Relaxed structures from a DFT study of the etch step (*O)2SiF2 + H2O(g) → (*O)SiF2(OH) + *OH (H2O breaking the Si-O back bond) on α-quartz SiO2(0001) with 9.7 geminal silanols per nm²

They can include metastable forms and reference structures, such as a clean host or a free molecule. Learned potentials proposed many of the starting structures, and made any amorphous part.

A slab (F2H28O83Si35), relaxed in r2SCAN+rVV10 with the first 56 atoms held:
148
Lattice="12.8783 0 0 -6.4392 11.153 0 0 0 25" pbc="T T F"
O 4.898 0.035 6
H 0.004 0.703 6.009
O 0.299 1.628 6
H 8.283 2.296 6.009
O 8.578 3.222 6
H 3.683 3.89 6.009
O 3.978 4.815 6
H -0.916 5.483 6.009
O -0.621 6.408 6
H 7.363 7.076 6.009
O 7.658 8.001 6
H 2.764 8.669 6.009
O 3.058 9.595 6
H -1.836 10.263 6.009
H 6.634 0.006 6.192
H 2.035 1.599 6.192
H 10.314 3.192 6.192
H 5.714 4.786 6.192
H 1.115 6.379 6.192
H -3.484 7.972 6.192
H 4.794 9.565 6.192
O 7.541 0.274 6.441
O 2.942 1.867 6.441
O -1.658 3.46 6.441
O 6.621 5.054 6.441
O 2.022 6.647 6.441
O -2.578 8.24 6.441
O 5.701 9.833 6.441
Si 4.106 0.968 7.098
Si -0.493 2.562 7.098
Si 7.786 4.155 7.098
Si 3.186 5.748 7.098
Si -1.413 7.342 7.098
Si 6.866 8.935 7.098
Si 2.267 10.528 7.098
O 9.677 0.514 7.697
O 5.077 2.107 7.697
O 0.478 3.7 7.697
O 8.757 5.293 7.697
O 4.157 6.887 7.697
O -0.442 8.48 7.697
O -5.042 10.073 7.697
O -0.869 1.538 8.291
O 7.41 3.131 8.291
O 2.81 4.724 8.291
O -1.789 6.317 8.291
O 6.49 7.911 8.291
O 1.891 9.504 8.291
O -2.709 11.097 8.291
Si 10.744 0.739 8.89
Si 6.144 2.333 8.89
Si 1.545 3.926 8.89
Si -3.054 5.519 8.89
Si 5.224 7.113 8.89
Si 0.625 8.706 8.89
Si -3.974 10.299 8.89
O 6.615 0.915 9.494
O 2.037 2.524 9.514
O 10.298 4.1 9.484
O 5.708 5.699 9.484
O 1.084 7.287 9.5
O -3.493 8.886 9.49
O 4.785 10.465 9.465
O 10.063 1.569 10.094
O 5.475 3.171 10.097
O 0.859 4.766 10.093
O 9.148 6.371 10.096
O 4.493 7.93 10.069
O -0.05 9.543 10.096
O -4.65 11.146 10.084
Si 1.775 1.475 10.709
Si 10.025 3.065 10.694
Si 5.444 4.666 10.698
Si 0.833 6.255 10.72
Si -3.747 7.865 10.718
Si 4.438 9.426 10.652
Si -0.106 11.033 10.704
O 2.97 9.68 11.264
O 4.871 0.071 11.36
O 0.317 1.645 11.397
O 8.579 3.28 11.371
O 3.992 4.861 11.376
O 7.702 8.137 11.423
O -0.589 6.469 11.455
O -1.697 3.287 11.801
O 6.591 4.918 11.807
O 1.997 6.483 11.82
O -2.587 8.094 11.815
O 5.527 9.606 11.819
O 7.445 0.119 11.857
O 2.883 1.665 11.872
Si 2.335 10.58 12.448
Si 4.18 0.957 12.52
Si -0.411 2.614 12.482
Si 7.881 4.229 12.484
Si 3.288 5.795 12.491
Si 6.876 9.031 12.484
Si -1.333 7.405 12.551
H 0.796 0.013 12.781
O -5.151 10.349 12.937
O 9.859 0.507 12.953
O 5.242 2.05 13.047
O 0.664 3.699 12.982
O 8.962 5.307 12.995
O 4.349 6.888 13.006
O -0.298 8.515 13.111
O 1.974 9.68 13.738
O 3.774 0.052 13.791
O -0.828 1.713 13.758
O 7.411 3.379 13.77
O 2.839 4.937 13.788
O 6.508 8.164 13.789
O -1.823 6.587 13.851
Si 10.784 0.822 14.252
Si 6.199 2.452 14.296
Si 1.581 4.05 14.275
Si -2.987 5.555 14.315
Si 5.283 7.237 14.289
Si 0.742 8.812 14.318
F -3.709 8.958 14.648
O -2.082 4.283 14.79
Si -3.531 10.495 14.934
O 5.097 10.708 14.915
O 7.004 1.24 14.999
O 2.305 2.781 14.977
O 6.027 5.979 14.971
O 1.453 7.522 14.978
H 10.373 3.475 15.139
H 4.681 9.853 15.149
H 6.654 0.354 15.224
H -0.305 4.748 15.227
H 5.618 5.119 15.185
H 1.029 6.656 15.158
H -5.729 10.984 15.226
H 8.931 1.568 15.274
O 9.896 1.71 15.29
H 1.837 1.979 15.27
H 4.33 3.153 15.312
O 5.283 3.34 15.321
O 0.654 4.94 15.282
H 3.414 7.899 15.325
O 4.363 8.115 15.321
H 8.029 6.193 15.376
O 0.038 9.792 15.421
O 1.601 0.13 15.474
O 8.978 6.075 15.531
H -0.805 9.587 15.839
F -2.548 10.506 16.191
